Relaxed surfaces of Cs6SBr (C2/m)

Miller indices refer to the conventional cell with roughly a = 8.9 Å, b = 16.8 Å, c = 8.9 Å, beta = 108.1°. A slab's termination, or an adsorbate's site, needn't be the most stable one. Unless it was free, the lattice is the bulk crystal's, which may come from another functional.

A (010) slab (2 Br, 12 Cs and 2 S atoms), relaxed in r2SCAN+rVV10:
16
Lattice="8.6757 0 0 -2.7538 8.2913 0 0 0 29.5855" pbc="T T F"
Cs 1.416 1.909 8.191
Cs 4.506 6.382 8.191
S 0 0 10.497
Br 2.961 4.146 10.498
Cs 5.96 1.992 10.697
Cs -0.038 6.299 10.697
Cs 1.44 1.907 12.936
Cs 4.481 6.384 12.936
Cs 5.858 2.239 16.65
Cs 0.064 6.053 16.65
Cs 1.339 2.153 18.889
Cs 4.583 6.138 18.889
Br 4.338 0 19.087
S -1.377 4.146 19.088
Cs 5.882 2.237 21.394
Cs 0.039 6.054 21.394

A (11-1) slab (2 Br, 12 Cs and 2 S atoms), relaxed in r2SCAN+rVV10:
16
Lattice="9.5097 0 0 -2.757 9.8088 0 0 0 29.1019" pbc="T T F"
Cs 7.519 4.538 8.337
Cs 3.059 6.046 10.16
Cs 4.214 1.34 10.288
S 5.741 4.235 11.075
Br 4.073 9.118 11.607
Cs 7.065 7.208 12.118
Cs 8.36 2.451 12.324
Cs 4.332 3.953 14.199
Cs 2.648 8.7 14.903
Cs 1.377 0.394 16.778
Cs -0.085 5.446 16.984
Br 2.907 3.536 17.494
S 1.239 8.419 18.027
Cs 5.523 1.505 18.813
Cs 3.921 6.607 18.942
Cs -0.54 8.115 20.765

A (130) slab (3 Br, 18 Cs and 3 S atoms), relaxed in r2SCAN+rVV10 with the first 11 atoms held:
24
Lattice="8.6757 0 0 -4.1307 15.0342 0 0 0 31.7721" pbc="T T F"
Cs 1.73 3.988 12.848
Br 0.207 0.796 13.557
Cs 3.229 12.639 14.265
Cs 5.864 2.561 14.755
Cs 4.606 7.137 14.987
S 3.168 4.226 15.886
Cs 1.73 1.314 16.785
Cs 0.472 5.891 17.017
Cs -1.024 10.847 17.507
Br 6.129 7.655 18.215
Cs 4.606 4.463 18.924
Cs 0.006 12.537 8.343
Br -1.468 9.582 8.978
Cs 3.991 10.155 10.077
Cs 7.367 0.222 10.396
S 1.729 12.422 11.186
Cs 0.039 9.558 12.092
Cs -0.953 13.933 12.574
Cs 3.172 9.551 19.16
Cs 2.13 13.97 19.389
S 0.569 11.174 20.546
Cs -1.154 8.457 21.431
Cs -1.727 13.296 21.668
Cs 2.3 11.033 23.354

A (131) slab (3 Br, 18 Cs and 3 S atoms), relaxed in r2SCAN+rVV10:
24
Lattice="11.9084 0 0 -4.1189 13.5061 0 0 0 30.6651" pbc="T T F"
Cs 5.154 1.216 8.155
Cs 4.584 4.894 11.168
S 5.536 1.496 11.341
Cs 8.747 2.532 11.334
Br 3.083 8.16 11.447
Cs 2.787 11.752 11.48
Cs 2.353 0.379 11.761
Cs -0.268 7.447 12.008
Cs 5.604 1.745 14.744
Cs 3.422 8.083 14.939
Cs 0.876 4.027 15.101
Br 2.209 0.556 15.333
S 0.15 7.309 15.333
Cs -0.576 10.592 15.564
Cs 8.786 6.535 15.727
Cs 6.604 12.873 15.921
Cs 0.568 7.171 18.657
Cs 2.066 0.733 18.904
Cs 9.421 2.867 19.186
Br 9.126 6.458 19.218
Cs 3.462 12.087 19.331
S 6.673 13.122 19.324
Cs 7.625 9.724 19.497
Cs 7.054 13.402 22.51

A (021) slab (3 Br, 18 Cs and 3 S atoms), relaxed in r2SCAN+rVV10 with the first 13 atoms held:
24
Lattice="8.7366 0 0 -1.6337 11.7958 0 0 0 34.3067" pbc="T T F"
Cs 3.242 5.008 12.635
Cs 1.914 0.271 14.086
Br 0.266 3.477 14.205
Cs 7.355 6.684 14.325
Cs 6.028 1.947 15.775
Cs 2.987 9.325 16.899
S 3.267 0.604 17.153
Cs 1.914 3.679 17.407
Cs -1.127 11.057 18.531
Cs 6.283 6.32 19.982
Br 4.635 9.526 20.101
Cs 4.62 0.937 20.221
Cs 1.659 7.996 21.671
Cs 4.493 5.402 8.328
Br 2.729 8.251 8.388
Cs -0.393 8.25 9.805
Cs 7.508 3.216 11.038
S 6.025 6.207 11.163
Cs 4.319 9.208 11.326
Cs 0.449 3.624 22.659
S 7.693 6.648 23.145
Cs 6.024 9.574 23.392
Cs 5.292 4.853 24.575
Cs 0.559 7.331 25.948

A (11-2) slab (3 Br, 18 Cs and 3 S atoms), relaxed in r2SCAN+rVV10 with the first 11 atoms held:
24
Lattice="9.5097 0 0 2.7394 15.4654 0 0 0 30.5112" pbc="T T F"
Cs 4.218 12 12.729
Br 2.862 8.69 13.19
Cs 1.505 5.38 13.651
Cs 9.725 14.189 14.058
Cs 5.732 7.23 14.814
S 4.24 4.242 15.256
Cs 2.748 1.254 15.697
Cs 11.005 9.76 16.453
Cs 6.975 3.104 16.86
Br 8.358 15.259 17.321
Cs 7.002 11.949 17.782
Cs 3.073 11.534 8.555
Br 6.771 1.889 9.41
Cs 8.331 14.151 9.366
Cs 0.179 0.506 10.544
S 10.988 12.934 11.046
Cs 9.411 10.058 11.695
Cs 5.573 3.492 12.191
Cs 3.015 4.969 18.263
Cs 11.217 13.873 18.937
S 9.699 10.912 19.509
Cs 8.126 7.934 19.804
Cs 2.905 9.775 21.069
Cs 8.057 12.117 22.092

A (22-1) slab (3 Br, 18 Cs and 3 S atoms), relaxed in r2SCAN+rVV10 with the first 11 atoms held:
24
Lattice="9.5097 0 0 -1.5009 16.7207 0 0 0 29.5198" pbc="T T F"
Br 5.374 13.551 12.849
Cs 2.504 15.735 12.841
Cs 8.244 11.367 12.858
Cs 5.485 7.564 13.687
Cs 2.762 3.3 14.526
S 5.496 1.347 14.76
Cs 6.731 16.114 14.994
Cs 4.007 11.85 15.833
Cs 6.988 3.68 16.679
Br 4.118 5.864 16.671
Cs 1.248 8.048 16.662
Cs 8.531 10.236 8.324
Cs 4.979 6.83 9.141
Cs 4.152 11.135 10.615
S 6.793 9.033 10.846
Cs -0.055 7.025 11.394
Cs 6.98 2.472 12.015
Cs 3.818 0.325 17.563
Cs 0.231 12.538 18.34
S 2.794 10.312 18.658
Cs 5.443 8.269 18.857
Br 2.121 14.821 20.134
Cs 4.572 12.517 20.446
Cs 1.066 9.028 21.122
